Relaxed surfaces of DyFe2Al2B (P4/mmm)

Miller indices refer to the conventional cell with roughly a = 4.0 Å, c = 5.5 Å. A slab's termination, or an adsorbate's site, needn't be the most stable one. Unless it was free, the lattice is the bulk crystal's, which may come from another functional.

A (001) slab with O added as an adsorbate (Al16B8Dy8Fe16O), relaxed in RPBE with the first 30 atoms held:
49
Lattice="7.9675 0 0 0.1571 7.966 0 0 0 26.3829" pbc="T T F"
Dy 0 0 6.885
Dy 3.984 0 6.885
Al 2.011 2.209 7.714
Al 5.995 2.209 7.714
Al 2.13 5.757 7.714
Al 6.114 5.757 7.714
B 0.079 3.983 8.992
B 4.062 3.983 8.992
Fe 1.992 0 9.091
Fe 5.976 0 9.091
Fe 4.016 1.989 9.187
Fe 7.999 1.989 9.187
Fe 0.125 5.977 9.187
Fe 4.109 5.977 9.187
Fe 2.07 3.983 9.309
Fe 6.054 3.983 9.309
B 0 0 9.417
B 3.984 0 9.417
Al 2.03 1.905 10.594
Al 6.014 1.905 10.594
Al 2.111 6.061 10.594
Al 6.094 6.061 10.594
Dy 0.079 3.983 11.75
Dy 4.062 3.983 11.75
Dy 0 0 12.133
Dy 3.984 0 12.133
Al 2.032 2.078 13.289
Al 6.016 2.078 13.289
Al 2.109 5.888 13.289
Al 6.093 5.888 13.289
B 4.064 3.989 14.504
B 8.044 3.988 14.499
Fe 2.148 7.964 14.591
Fe 6.132 7.961 14.594
Fe 0.049 2.003 14.728
Fe 4.027 2.002 14.722
Fe 2.07 3.998 14.746
Fe 4.1 5.976 14.689
Fe 8.075 5.976 14.689
Fe 6.054 3.985 14.769
B 0 0.005 14.909
B 3.982 0.006 14.912
Al 2.053 1.706 16.149
Al 6.076 6.11 16.138
Al 2.094 6.183 16.141
Al 6.031 1.807 16.15
Dy 0.237 3.833 17.08
Dy 3.887 3.827 17.089
O 2.058 2.699 17.698
